Relaxed surfaces of Ba10MnCa4Mo5O30 (I4/m)

Miller indices refer to the conventional cell with roughly a = 13.2 Å, c = 8.4 Å. A slab's termination, or an adsorbate's site, needn't be the most stable one. Unless it was free, the lattice is the bulk crystal's, which may come from another functional.

A (110) slab (20 Ba, 8 Ca, 2 Mn, 10 Mo and 60 O atoms, net moment 2 μB), relaxed in r2SCAN+U with the first 28 atoms held:
100
Lattice="10.2241 0 0 3.3471 15.2955 0 0 0 25.8207" pbc="T T F"
O 11.208 5.039 6.328
O 7.767 12.687 6.328
O 8.648 3.889 7.073
O 5.208 11.535 7.073
Ba 3.332 4.05 7.211
Ba 1.803 7.452 7.211
Ba 10.115 11.699 7.211
Ba 8.589 15.099 7.211
O 4.021 6.404 7.57
O 10.807 14.053 7.57
Mo 10.155 4.566 7.736
Mo 6.715 12.214 7.735
O 0.789 2.799 7.916
O 9.403 6.381 7.917
O 7.574 10.447 7.916
O 5.964 14.028 7.917
Ca 1.752 0.788 8.008
Ca 8.537 8.436 8.008
O 5.972 2.685 8.131
O 2.534 10.333 8.131
O 3.614 1.625 8.732
O 10.399 9.273 8.732
Ba 8.465 1.718 8.879
Ba 6.903 5.192 8.88
O 1.479 5.261 8.911
Ba 5.027 9.366 8.88
Ba 3.464 12.84 8.879
O 8.265 12.91 8.91
Mo 5.118 2.301 9.738
O 9.23 4.149 9.674
Mo 11.934 9.962 9.734
O 5.83 11.817 9.673
O 0.675 0.33 9.841
O 5.93 0.578 9.789
O 4.37 4.053 9.788
Ca 3.42 6.135 9.813
O 7.439 7.918 9.834
O 2.527 8.147 9.808
O 11.119 11.779 9.803
Ca 10.206 13.782 9.805
O 6.769 3.042 10.653
Ba 1.581 3.213 10.732
Ba 10.281 6.749 10.701
O 3.443 10.744 10.659
Ba 8.429 10.864 10.687
Ba 6.804 14.344 10.714
O 5.154 6.894 11.04
O 11.942 14.591 10.99
O 4.318 1.943 11.442
O 9.423 1.745 11.537
Mn 8.499 3.824 11.498
O 7.536 5.885 11.548
O 6.007 9.372 11.526
O 11.185 9.628 11.503
Mn 5.067 11.469 11.492
O 4.134 13.579 11.514
Mo 10.213 0.006 11.614
Mo 6.775 7.637 11.611
O 2.385 5.655 11.825
O 9.166 13.328 11.823
O 10.073 4.533 12.301
O 6.641 12.179 12.301
Ba 11.99 12.183 12.449
Ba 3.401 8.537 12.469
O 1.497 0.701 12.575
Ba 6.849 0.882 12.564
Ba 5.214 4.521 12.566
O 8.306 8.302 12.551
O 7.772 3.481 13.191
O 4.319 11.155 13.203
O 2.361 3.593 13.406
O 11.039 7.034 13.389
Ca 10.215 9.19 13.426
O 9.122 11.224 13.383
O 7.582 14.671 13.395
Ca 3.446 1.551 13.457
O 6.046 7.367 13.516
O 12.845 14.928 13.473
Mo 1.801 5.412 13.636
Mo 8.576 13.043 13.627
Ba 10.058 2.497 14.096
Ba 8.543 5.864 14.085
Ba 6.623 10.142 14.065
Ba 5.113 13.533 14.062
O 5.332 2.382 14.301
O 3.277 6.093 14.43
O 12.083 10.052 14.379
O 10.062 13.694 14.424
O 10.86 4.889 14.923
O 7.412 12.527 14.921
O 7.873 1.516 15.341
O 6.373 4.84 15.33
Ca 5.127 6.703 15.385
Ca 11.802 14.584 15.375
Mo 6.583 2.926 15.568
O 4.453 9.565 15.633
O 3.069 12.455 15.553
Mo 2.984 10.626 15.658
O 12.438 10.3 17.137
O 6.172 2.769 17.223

A (110) slab with O2H added as an adsorbate (20 Ba, 8 Ca, 1 H, 2 Mn, 10 Mo and 62 O atoms, net moment 1 μB), relaxed in r2SCAN+U with the first 28 atoms held:
103
Lattice="10.2241 0 0 3.3471 15.2955 0 0 0 25.8207" pbc="T T F"
O 11.208 5.039 6.328
O 7.767 12.687 6.328
O 8.648 3.889 7.073
O 5.208 11.535 7.073
Ba 3.332 4.05 7.211
Ba 1.803 7.452 7.211
Ba 10.115 11.699 7.211
Ba 8.589 15.099 7.211
O 4.021 6.404 7.57
O 10.807 14.053 7.57
Mo 10.155 4.566 7.736
Mo 6.715 12.214 7.735
O 0.789 2.799 7.916
O 9.403 6.381 7.917
O 7.574 10.447 7.916
O 5.964 14.028 7.917
Ca 1.752 0.788 8.008
Ca 8.537 8.436 8.008
O 5.972 2.685 8.131
O 2.534 10.333 8.131
O 3.614 1.625 8.732
O 10.399 9.273 8.732
Ba 8.465 1.718 8.879
Ba 6.903 5.192 8.88
O 1.479 5.261 8.911
Ba 5.027 9.366 8.88
Ba 3.464 12.84 8.879
O 8.265 12.91 8.91
O 9.292 4.179 9.623
Mo 11.902 9.948 9.737
O 5.791 11.795 9.683
O 0.622 0.337 9.833
O 5.905 0.55 9.766
Mo 5.124 2.305 9.756
O 4.33 4.045 9.776
Ca 3.397 6.128 9.799
O 7.48 7.904 9.843
O 2.492 8.225 9.781
O 11.148 11.704 9.773
Ca 10.191 13.773 9.804
O 3.331 10.698 10.637
O 6.68 2.999 10.71
Ba 1.569 3.209 10.718
Ba 10.223 6.676 10.722
Ba 8.345 10.844 10.727
Ba 6.78 14.357 10.727
O 5.176 6.872 10.934
O 11.908 14.589 10.98
O 4.291 1.916 11.449
O 11.112 9.6 11.441
O 5.973 9.358 11.498
Mn 5.029 11.454 11.505
O 4.087 13.55 11.493
O 9.366 1.75 11.611
Mn 8.494 3.827 11.572
O 7.54 5.848 11.609
Mo 6.753 7.628 11.625
Mo 13.543 15.282 11.625
O 2.401 5.662 11.784
O 9.126 13.313 11.764
O 6.589 12.148 12.322
O 1.502 0.692 12.518
Ba 6.824 0.781 12.537
O 10.22 4.594 12.459
O 8.295 8.315 12.538
Ba 5.019 4.6 12.559
Ba 3.36 8.466 12.587
Ba 11.977 12.183 12.571
O 4.272 11.123 13.18
O 9.121 11.228 13.339
Ca 3.413 1.515 13.438
O 2.37 3.56 13.41
O 11.015 7.056 13.396
O 6.01 7.358 13.43
Ca 10.2 9.201 13.431
O 7.566 14.657 13.359
O 12.873 14.91 13.448
Mo 1.681 5.363 13.597
Mo 8.567 13.04 13.598
O 7.803 3.504 13.683
Ba 10.138 2.44 14.134
Ba 8.534 5.963 14.134
Ba 6.565 10.15 14.145
Ba 5.078 13.448 14.182
O 3.232 6.055 14.314
O 12.076 10.031 14.317
O 10.07 13.726 14.323
O 5.224 2.325 14.498
O 7.469 12.534 14.914
O 10.852 4.884 14.991
O 7.831 1.433 15.172
O 6.246 4.892 15.164
O 4.262 9.121 15.242
Mo 6.696 3.011 15.275
Ca 4.96 6.827 15.34
O 2.762 12.436 15.271
Ca 11.8 14.511 15.352
Mo 3.099 10.594 15.535
O 5.013 11.29 16.14
O 5.065 12.553 16.87
O 6.741 3.029 16.985
O 2.432 10.317 17.071
H 4.381 12.396 17.535

A (110) slab with O2H added as an adsorbate (20 Ba, 8 Ca, 1 H, 2 Mn, 10 Mo and 62 O atoms, net moment 1 μB), relaxed in r2SCAN+U with the first 28 atoms held:
103
Lattice="10.2241 0 0 3.3471 15.2955 0 0 0 25.8207" pbc="T T F"
O 11.208 5.039 6.328
O 7.767 12.687 6.328
O 8.648 3.889 7.073
O 5.208 11.535 7.073
Ba 3.332 4.05 7.211
Ba 1.803 7.452 7.211
Ba 10.115 11.699 7.211
Ba 8.589 15.099 7.211
O 4.021 6.404 7.57
O 10.807 14.053 7.57
Mo 10.155 4.566 7.736
Mo 6.715 12.214 7.735
O 0.789 2.799 7.916
O 9.403 6.381 7.917
O 7.574 10.447 7.916
O 5.964 14.028 7.917
Ca 1.752 0.788 8.008
Ca 8.537 8.436 8.008
O 5.972 2.685 8.131
O 2.534 10.333 8.131
O 3.614 1.625 8.732
O 10.399 9.273 8.732
Ba 8.465 1.718 8.879
Ba 6.903 5.192 8.88
O 1.479 5.261 8.911
Ba 5.027 9.366 8.88
Ba 3.464 12.84 8.879
O 8.265 12.91 8.91
O 9.289 4.179 9.623
Mo 11.903 9.95 9.739
O 5.797 11.799 9.676
O 0.627 0.347 9.835
O 5.904 0.548 9.766
Mo 5.124 2.305 9.758
O 4.327 4.042 9.779
Ca 3.398 6.129 9.8
O 7.493 7.896 9.845
O 2.487 8.224 9.787
O 11.144 11.704 9.773
Ca 10.188 13.771 9.807
O 3.331 10.701 10.627
O 6.676 2.997 10.716
Ba 1.57 3.214 10.72
Ba 10.224 6.68 10.725
Ba 8.352 10.842 10.732
Ba 6.783 14.363 10.723
O 5.183 6.868 10.922
O 11.91 14.596 10.962
O 4.285 1.904 11.446
O 11.109 9.609 11.446
O 5.975 9.354 11.474
Mn 5.037 11.453 11.491
O 4.087 13.556 11.487
O 9.362 1.755 11.61
Mn 8.494 3.83 11.575
O 7.539 5.846 11.615
Mo 6.756 7.624 11.62
Mo 13.536 15.29 11.619
O 2.407 5.667 11.789
O 9.135 13.32 11.795
O 6.596 12.16 12.319
O 1.493 0.694 12.526
Ba 6.826 0.776 12.544
O 10.224 4.599 12.46
O 8.293 8.317 12.539
Ba 5.019 4.606 12.566
Ba 3.355 8.464 12.593
Ba 11.995 12.176 12.582
O 4.275 11.112 13.148
Ca 3.411 1.518 13.437
O 2.372 3.563 13.41
O 11.017 7.061 13.399
O 5.997 7.363 13.424
Ca 10.209 9.208 13.448
O 9.099 11.227 13.363
O 7.552 14.647 13.379
O 12.853 14.909 13.435
Mo 1.683 5.366 13.601
Mo 8.556 13.034 13.619
O 7.812 3.507 13.687
Ba 10.138 2.443 14.138
Ba 8.535 5.967 14.143
Ba 6.533 10.119 14.116
Ba 5.075 13.473 14.128
O 3.231 6.058 14.322
O 12.101 10.044 14.315
O 10.048 13.716 14.358
O 5.228 2.323 14.487
O 10.853 4.886 14.993
O 7.46 12.537 14.971
O 7.829 1.428 15.167
O 6.245 4.89 15.159
O 2.781 12.442 15.243
Mo 6.698 3.007 15.272
O 4.273 9.121 15.276
Ca 4.962 6.832 15.355
Ca 11.809 14.494 15.359
Mo 3.125 10.59 15.553
O 4.904 11.623 16.098
H 6.711 11.617 16.533
O 6.037 10.934 16.719
O 6.738 3.025 16.98
O 2.413 10.27 17.052

A (110) slab with O2H added as an adsorbate (20 Ba, 8 Ca, 1 H, 2 Mn, 10 Mo and 62 O atoms, net moment 1 μB), relaxed in r2SCAN+U with the first 28 atoms held:
103
Lattice="10.2241 0 0 3.3471 15.2955 0 0 0 25.8207" pbc="T T F"
O 11.208 5.039 6.328
O 7.767 12.687 6.328
O 8.648 3.889 7.073
O 5.208 11.535 7.073
Ba 3.332 4.05 7.211
Ba 1.803 7.452 7.211
Ba 10.115 11.699 7.211
Ba 8.589 15.099 7.211
O 4.021 6.404 7.57
O 10.807 14.053 7.57
Mo 10.155 4.566 7.736
Mo 6.715 12.214 7.735
O 0.789 2.799 7.916
O 9.403 6.381 7.917
O 7.574 10.447 7.916
O 5.964 14.028 7.917
Ca 1.752 0.788 8.008
Ca 8.537 8.436 8.008
O 5.972 2.685 8.131
O 2.534 10.333 8.131
O 3.614 1.625 8.732
O 10.399 9.273 8.732
Ba 8.465 1.718 8.879
Ba 6.903 5.192 8.88
O 1.479 5.261 8.911
Ba 5.027 9.366 8.88
Ba 3.464 12.84 8.879
O 8.265 12.91 8.91
Mo 5.148 2.314 9.731
O 9.268 4.172 9.674
Mo 11.903 9.951 9.738
O 5.794 11.796 9.685
O 0.635 0.26 9.814
O 5.967 0.5 9.802
O 4.331 4.13 9.803
Ca 3.422 6.134 9.806
O 7.453 7.968 9.84
O 2.486 8.223 9.788
O 11.147 11.697 9.785
Ca 10.207 13.784 9.811
O 3.334 10.693 10.637
O 6.883 3.1 10.659
Ba 1.643 3.213 10.682
Ba 10.241 6.695 10.715
Ba 8.356 10.863 10.74
Ba 6.834 14.391 10.702
O 5.152 6.931 11.015
O 11.935 14.535 11.053
O 9.442 1.722 11.512
O 4.409 1.98 11.503
Mn 8.506 3.821 11.492
O 7.57 5.928 11.52
O 5.974 9.381 11.53
O 11.119 9.596 11.455
Mn 5.048 11.471 11.504
O 4.102 13.534 11.539
Mo 6.775 7.655 11.618
Mo 3.343 15.281 11.604
O 2.375 5.68 11.822
O 9.151 13.3 11.809
O 10.08 4.533 12.301
O 6.611 12.17 12.324
Ba 5.208 4.53 12.449
O 1.533 0.674 12.509
Ba 6.85 0.897 12.452
O 8.288 8.351 12.565
Ba 3.403 8.522 12.564
Ba 11.999 12.179 12.574
O 7.764 3.494 13.209
O 4.289 11.116 13.173
Ca 3.431 1.538 13.417
O 2.341 3.573 13.377
O 11.032 7.028 13.405
O 9.158 11.256 13.406
O 7.587 14.675 13.381
O 6.074 7.28 13.495
Ca 10.227 9.203 13.458
O 12.866 15.03 13.511
Mo 1.796 5.392 13.626
Mo 8.605 13.077 13.63
Ba 10.077 2.489 14.048
Ba 8.554 5.882 14.064
Ba 6.588 10.158 14.126
Ba 5.117 13.499 14.121
O 12.129 10.035 14.334
O 5.301 2.386 14.377
O 3.291 6.026 14.421
O 10.084 13.79 14.381
O 10.856 4.874 14.918
O 7.494 12.568 14.969
O 2.798 12.453 15.249
O 4.316 9.122 15.282
Ca 5.016 6.929 15.375
Ca 11.891 14.445 15.368
Mo 3.16 10.598 15.548
O 7.902 1.791 15.575
Mo 6.463 2.913 15.638
O 6.565 4.738 15.57
O 4.93 11.634 16.107
H 6.725 11.625 16.61
O 6.047 10.934 16.745
O 5.713 2.576 17.124
O 2.464 10.278 17.053
